Relaxed structures: FeSi

The outermost plane of Fe on both faces of a (110) film of FeSi was replaced by Mn, Ru or Os. The film has 14 atoms in its cell. They relaxed, at the in-plane lattice that an earlier step gave it.

A (110) film of FeSi, about 14 Å thick, relaxed in PBEsol:
14
Lattice="2.7327 0 0 0 3.8646 0 0 0 24.5855" pbc="T T F"
Si 1.366 0 6.431
Fe 0 1.932 6.574
Si 1.366 1.932 8.42
Fe 0 0 8.488
Si 1.366 0 10.362
Fe 0 1.932 10.387
Fe 0 0 12.293
Si 1.366 1.932 12.293
Si 1.366 0 14.224
Fe 0 1.932 14.199
Fe 0 0 16.098
Si 1.366 1.932 16.166
Fe 0 1.932 18.011
Si 1.366 0 18.154

A (110) film of FeSi, about 14 Å thick, with Mn for the outermost Fe, spin-polarized, relaxed in PBEsol:
14
Lattice="2.7327 0 0 0 3.8646 0 0 0 24.7425" pbc="T T F"
Si 1.366 0 6.459
Mn 0 1.932 6.595
Fe 0 0 8.548
Si 1.366 1.932 8.517
Si 1.366 0 10.434
Fe 0 1.932 10.466
Fe 0 0 12.371
Si 1.366 1.932 12.371
Si 1.366 0 14.309
Fe 0 1.932 14.277
Fe 0 0 16.195
Si 1.366 1.932 16.225
Mn 0 1.932 18.148
Si 1.366 0 18.284

A (110) film of FeSi, about 14 Å thick, with Ru for the outermost Fe, relaxed in PBEsol:
14
Lattice="2.7327 0 0 0 3.8646 0 0 0 24.7425" pbc="T T F"
Si 1.366 0 6.349
Ru 0 1.932 6.555
Si 1.366 1.932 8.528
Fe 0 0 8.563
Si 1.366 0 10.432
Fe 0 1.932 10.471
Fe 0 0 12.371
Si 1.366 1.932 12.371
Si 1.366 0 14.311
Fe 0 1.932 14.272
Fe 0 0 16.18
Si 1.366 1.932 16.215
Ru 0 1.932 18.187
Si 1.366 0 18.394

A (110) film of FeSi, about 14 Å thick, with Os for the outermost Fe, relaxed in PBEsol:
14
Lattice="2.7327 0 0 0 3.8646 0 0 0 24.7425" pbc="T T F"
Si 1.366 0 6.226
Os 0 1.932 6.534
Si 1.366 1.932 8.538
Fe 0 0 8.56
Si 1.366 0 10.427
Fe 0 1.932 10.472
Fe 0 0 12.371
Si 1.366 1.932 12.371
Si 1.366 0 14.315
Fe 0 1.932 14.271
Fe 0 0 16.183
Si 1.366 1.932 16.204
Os 0 1.932 18.209
Si 1.366 0 18.516
